Relaxed point defects in SrPt3Cu2 (P6/mmm)

Each is one defect in a periodic cell, named by the atoms that it adds and removes. Nearby atoms may have rearranged, and its site needn't be the most stable one. Unless it was free, the lattice is the bulk crystal's, which may come from another functional.

One Sr vacancy (Cu18Pt27Sr8), relaxed in r2SCAN:
53
Lattice="0 9.395 0 8.1363 -4.6975 0 0 0 -12.2928" pbc="T T T"
Pt 4.068 -2.349 -10.307
Pt 4.068 2.349 -10.307
Pt 0 4.698 -10.307
Pt 6.772 -2.335 -10.213
Pt 2.728 0 -10.213
Pt 6.772 2.335 -10.213
Pt 1.364 2.363 -10.213
Pt 5.408 4.698 -10.213
Pt 1.364 7.032 -10.213
Sr 0 0 -8.298
Cu 5.402 -3.119 -8.195
Cu 2.735 -1.579 -8.195
Sr 5.424 0 -8.223
Cu 2.735 1.579 -8.195
Cu 5.402 3.119 -8.195
Cu 0 3.158 -8.195
Sr 2.712 4.698 -8.223
Cu 0 6.237 -8.195
Pt 6.782 -2.351 -6.146
Pt 4.068 -2.349 -6.146
Pt 2.71 0 -6.146
Pt 1.355 2.347 -6.146
Pt 4.068 2.349 -6.146
Pt 6.782 2.351 -6.146
Pt 0 4.698 -6.146
Pt 5.427 4.698 -6.146
Pt 1.355 7.048 -6.146
Cu 5.402 -3.119 -4.097
Cu 2.735 -1.579 -4.097
Sr 5.424 0 -4.07
Cu 2.735 1.579 -4.097
Cu 5.402 3.119 -4.097
Cu 0 3.158 -4.097
Sr 2.712 4.698 -4.07
Cu 0 6.237 -4.097
Sr 0 0 -3.995
Pt 6.772 -2.335 -2.08
Pt 2.728 0 -2.08
Pt 6.772 2.335 -2.08
Pt 1.364 2.363 -2.08
Pt 5.408 4.698 -2.08
Pt 1.364 7.032 -2.08
Pt 4.068 -2.349 -1.985
Pt 4.068 2.349 -1.985
Pt 0 4.698 -1.985
Cu 5.605 -3.236 0
Cu 2.532 -1.462 0
Sr 5.424 0 0
Cu 2.532 1.462 0
Cu 0 2.923 0
Cu 5.605 3.236 0
Sr 2.712 4.698 0
Cu 0 6.472 0

One Pt vacancy (Cu18Pt26Sr9), relaxed in r2SCAN:
53
Lattice="0 9.395 0 8.1363 -4.6975 0 0 0 -12.2928" pbc="T T T"
Sr 0 0 -12.279
Sr 5.425 0 -12.279
Cu 2.712 1.573 -12.242
Cu 2.712 7.822 -12.242
Pt 6.78 -2.349 -10.244
Pt 8.111 0 -10.244
Pt 6.78 2.349 -10.244
Pt 1.384 2.377 -10.244
Pt 4.04 2.377 -10.244
Pt 5.449 4.698 -10.244
Pt 1.384 7.018 -10.244
Pt 4.04 7.018 -10.244
Cu 5.423 -3.123 -8.195
Sr 0 0 -8.209
Sr 5.425 0 -8.209
Cu 2.712 1.573 -8.246
Cu 0.001 3.123 -8.195
Cu 5.423 3.123 -8.195
Sr 2.712 4.698 -8.177
Cu 0.001 6.272 -8.195
Cu 2.712 7.822 -8.246
Pt 4.065 -2.335 -6.154
Pt 2.712 0 -6.202
Pt 1.359 2.335 -6.154
Pt 4.065 2.335 -6.154
Pt 1.359 7.06 -6.154
Pt 6.78 -2.349 -6.143
Pt 6.78 2.349 -6.143
Pt 0.004 4.698 -6.146
Pt 5.421 4.698 -6.146
Cu 2.712 -1.533 -4.098
Sr 5.443 0 -4.098
Cu 2.712 1.533 -4.098
Cu 0.021 3.123 -4.098
Cu 5.403 3.123 -4.098
Sr 2.712 4.698 -4.098
Sr 8.118 4.698 -4.098
Cu 0.021 6.272 -4.098
Cu 5.403 6.272 -4.098
Pt 6.78 -2.349 -2.052
Pt 6.78 2.349 -2.052
Pt 4.065 -2.335 -2.041
Pt 2.712 0 -1.994
Pt 1.359 2.335 -2.041
Pt 4.065 2.335 -2.041
Pt 0.004 4.698 -2.049
Pt 5.421 4.698 -2.049
Pt 1.359 7.06 -2.041
Cu 5.423 -3.123 -0.001
Cu 0.001 3.123 -0.001
Cu 5.423 3.123 -0.001
Sr 2.712 4.698 -0.018
Cu 0.001 6.272 -0.001

One Cu vacancy (Cu17Pt27Sr9), relaxed in r2SCAN:
53
Lattice="0 9.395 0 8.1363 -4.6975 0 0 0 -12.2928" pbc="T T T"
Pt 6.794 -2.341 -10.249
Pt 2.715 0 -10.249
Pt 4.069 2.346 -10.249
Pt 1.343 2.356 -10.249
Pt 6.782 2.351 -10.249
Pt 0 4.682 -10.249
Pt 5.421 4.698 -10.249
Pt 1.354 7.049 -10.249
Pt 4.067 7.044 -10.249
Cu 2.712 -1.566 -8.197
Sr 0 0.004 -8.202
Sr 5.428 -0.002 -8.202
Cu 2.714 1.565 -8.201
Cu 0 3.132 -8.195
Cu 5.424 3.132 -8.197
Sr 2.709 4.695 -8.202
Cu 0 6.265 -8.201
Cu 5.423 6.262 -8.201
Pt 4.068 -2.349 -6.146
Pt 6.78 -2.349 -6.146
Pt 2.713 0 -6.146
Pt 1.356 2.349 -6.146
Pt 4.068 2.348 -6.146
Pt 6.781 2.349 -6.146
Pt 0 4.698 -6.146
Pt 5.424 4.698 -6.146
Pt 1.356 7.047 -6.146
Cu 2.712 -1.566 -4.096
Sr 0 0.004 -4.091
Sr 5.428 -0.002 -4.091
Cu 2.714 1.565 -4.092
Cu 0 3.132 -4.098
Cu 5.424 3.132 -4.096
Sr 2.709 4.695 -4.091
Cu 0 6.265 -4.092
Cu 5.423 6.262 -4.092
Pt 6.794 -2.341 -2.044
Pt 2.715 0 -2.044
Pt 4.069 2.346 -2.044
Pt 1.343 2.356 -2.044
Pt 6.782 2.351 -2.044
Pt 0 4.682 -2.044
Pt 5.421 4.698 -2.044
Pt 1.354 7.049 -2.044
Pt 4.067 7.044 -2.044
Cu 2.712 -1.566 0
Sr 5.533 -0.063 0
Sr 0 0.126 0
Cu 2.748 1.545 0
Cu 5.424 3.132 0
Sr 2.603 4.635 0
Cu 5.388 6.242 0
Cu 0 6.305 0
